Relaxed crystal structures

MnFeB (Ima2), relaxed in r2SCAN:
{"group": "Ima2", "cell": {"a": 4.275, "b": 5.151, "c": 5.147}, "sites": [["Mn", "4b", 0.25, 0.1676, 0.665], ["Fe", "4b", 0.25, 0.8334, 0.3329], ["B", "4a", 0, 0, -0.0022]]}
